Relaxed structures: Fm-3m Pt(100) on I-42d ZnSnSb2(100)

10 cells of Pt(100) on 1 of ZnSnSb2(100), with [01-3] along [010]; the film is strained by +1.4% and +1.0% in the plane and −2.0% along its normal. The learned potential PET-MAD placed the film on the substrate, for up to three pairs of terminations. DFT then relaxed up to 6 Å on each side of the interface, with the rest of the substrate held and the rest of the film rigid, and the same atoms of each slab alone.

The interface (Pt60Sb28Sn14Zn14), relaxed in r2SCAN+rVV10:
116
Lattice="6.2872 0 0 0 12.6159 0 0 0 46.08" pbc="T T F"
Sb 1.197 2.341 6.942
Sb 5.503 4.49 6.983
Sn 3.279 3.416 8.617
Sn 0.525 6.521 8.687
Zn 0.417 0.639 8.774
Zn 2.335 8.564 9.067
Sb 1.504 11.023 9.857
Sb 4.619 7.722 10.11
Sb 4.748 1.572 10.192
Sb 1.657 4.729 10.528
Zn 6.251 3.111 11.729
Sn 6.218 9.465 11.685
Sn 3.087 12.535 11.727
Zn 3.195 6.328 11.814
Sb 4.715 4.731 13.146
Sb 1.404 1.577 13.314
Sb 1.74 7.885 13.314
Sb 4.715 11.039 13.482
Zn 0 0 14.886
Sn 3.144 3.154 14.886
Sn 0 6.308 14.886
Zn 3.144 9.462 14.886
Sb 1.572 11.039 16.289
Sb 4.884 1.577 16.457
Sb 4.547 7.885 16.457
Sb 1.572 4.731 16.626
Sn 3.144 0 18.029
Zn 0 3.154 18.029
Zn 3.144 6.308 18.029
Sn 0 9.462 18.029
Sb 4.715 4.731 19.433
Sb 1.404 1.577 19.601
Sb 1.74 7.885 19.601
Sb 4.715 11.039 19.769
Zn 0 0 21.173
Sn 3.144 3.154 21.173
Sn 0 6.308 21.173
Zn 3.144 9.462 21.173
Sb 1.572 11.039 22.576
Sb 4.884 1.577 22.745
Sb 4.547 7.885 22.745
Sb 1.572 4.731 22.913
Zn 0.119 3.005 24.27
Zn 3.123 6.363 24.258
Sn 5.863 9.904 24.349
Sn 3.6 12.154 24.275
Sb 4.724 4.657 25.543
Sb 1.596 1.159 25.672
Sb 1.449 7.998 25.682
Sn 2.861 3.275 27.268
Sb 0.496 5.739 27.625
Sn 3.596 6.976 27.619
Sb 4.582 10.768 27.693
Zn 1.896 9.477 27.811
Zn 1.028 12.149 27.779
Sb 5.725 2.023 27.86
Pt 2.618 5.077 29.296
Pt 5.179 0.037 29.483
Pt 1.409 7.607 29.529
Pt 3.939 8.871 29.472
Pt 0.163 10.129 29.477
Pt 2.676 11.412 29.479
Pt 1.417 1.326 29.599
Pt 3.828 2.567 29.589
Pt 0.125 3.851 29.581
Pt 5.193 6.354 29.596
Pt 3.277 0.651 31.52
Pt 5.773 1.926 31.539
Pt 2.023 3.234 31.542
Pt 4.502 4.483 31.524
Pt 0.796 5.717 31.527
Pt 3.291 6.985 31.486
Pt 5.808 8.277 31.514
Pt 2.03 9.501 31.492
Pt 4.549 10.775 31.5
Pt 0.783 12.01 31.514
Pt 5.17 0.041 33.45
Pt 1.394 1.305 33.446
Pt 3.908 2.568 33.442
Pt 5.172 6.373 33.435
Pt 1.403 7.625 33.442
Pt 3.911 8.881 33.441
Pt 0.143 10.143 33.441
Pt 2.658 11.39 33.444
Pt 0.125 3.84 33.451
Pt 2.66 5.106 33.454
Pt 3.283 0.681 35.345
Pt 5.798 1.943 35.345
Pt 2.026 3.204 35.345
Pt 4.541 4.466 35.345
Pt 0.768 5.728 35.345
Pt 3.283 6.989 35.345
Pt 5.798 8.251 35.345
Pt 2.026 9.512 35.345
Pt 4.541 10.774 35.345
Pt 0.768 12.036 35.345
Pt 5.171 0.05 37.267
Pt 1.399 1.312 37.267
Pt 3.914 2.573 37.267
Pt 0.142 3.835 37.267
Pt 2.656 5.096 37.267
Pt 5.171 6.358 37.267
Pt 1.399 7.62 37.267
Pt 3.914 8.881 37.267
Pt 0.142 10.143 37.267
Pt 2.656 11.404 37.267
Pt 3.286 0.679 39.142
Pt 5.801 1.94 39.142
Pt 2.029 3.202 39.142
Pt 4.543 4.464 39.142
Pt 0.771 5.725 39.142
Pt 3.286 6.987 39.142
Pt 5.801 8.248 39.142
Pt 2.029 9.51 39.142
Pt 4.543 10.772 39.142
Pt 0.771 12.033 39.142

The strained slab of Fm-3m Pt(100) alone (Pt60), relaxed in r2SCAN+rVV10:
60
Lattice="6.2872 0 0 0 12.6159 0 0 0 23.04" pbc="T T F"
Pt 5.164 0.048 6.786
Pt 1.391 1.31 6.786
Pt 3.906 2.571 6.786
Pt 0.133 3.833 6.786
Pt 2.648 5.094 6.786
Pt 5.163 6.356 6.786
Pt 1.391 7.618 6.786
Pt 3.906 8.88 6.786
Pt 0.134 10.141 6.786
Pt 2.649 11.403 6.786
Pt 3.277 0.679 8.655
Pt 5.792 1.941 8.655
Pt 2.019 3.202 8.655
Pt 4.534 4.464 8.655
Pt 0.762 5.725 8.655
Pt 3.277 6.987 8.655
Pt 5.792 8.248 8.655
Pt 2.02 9.51 8.655
Pt 4.535 10.772 8.655
Pt 0.762 12.033 8.655
Pt 5.163 0.048 10.563
Pt 1.39 1.31 10.563
Pt 3.905 2.571 10.563
Pt 0.133 3.833 10.563
Pt 2.647 5.095 10.563
Pt 5.162 6.356 10.563
Pt 1.39 7.617 10.563
Pt 3.905 8.879 10.563
Pt 0.133 10.141 10.563
Pt 2.648 11.402 10.563
Pt 3.276 0.679 12.48
Pt 5.791 1.94 12.48
Pt 2.019 3.202 12.48
Pt 4.534 4.463 12.48
Pt 0.762 5.725 12.48
Pt 3.276 6.987 12.48
Pt 5.791 8.248 12.48
Pt 2.019 9.51 12.48
Pt 4.534 10.771 12.48
Pt 0.762 12.033 12.48
Pt 5.165 0.047 14.401
Pt 1.392 1.309 14.401
Pt 3.907 2.571 14.401
Pt 0.135 3.832 14.401
Pt 2.65 5.094 14.401
Pt 5.165 6.355 14.401
Pt 1.392 7.617 14.401
Pt 3.907 8.879 14.401
Pt 0.135 10.14 14.401
Pt 2.65 11.402 14.401
Pt 3.279 0.676 16.276
Pt 5.794 1.938 16.276
Pt 2.022 3.2 16.276
Pt 4.537 4.461 16.276
Pt 0.764 5.723 16.276
Pt 3.279 6.984 16.276
Pt 5.794 8.246 16.276
Pt 2.022 9.508 16.276
Pt 4.537 10.769 16.276
Pt 0.764 12.031 16.276
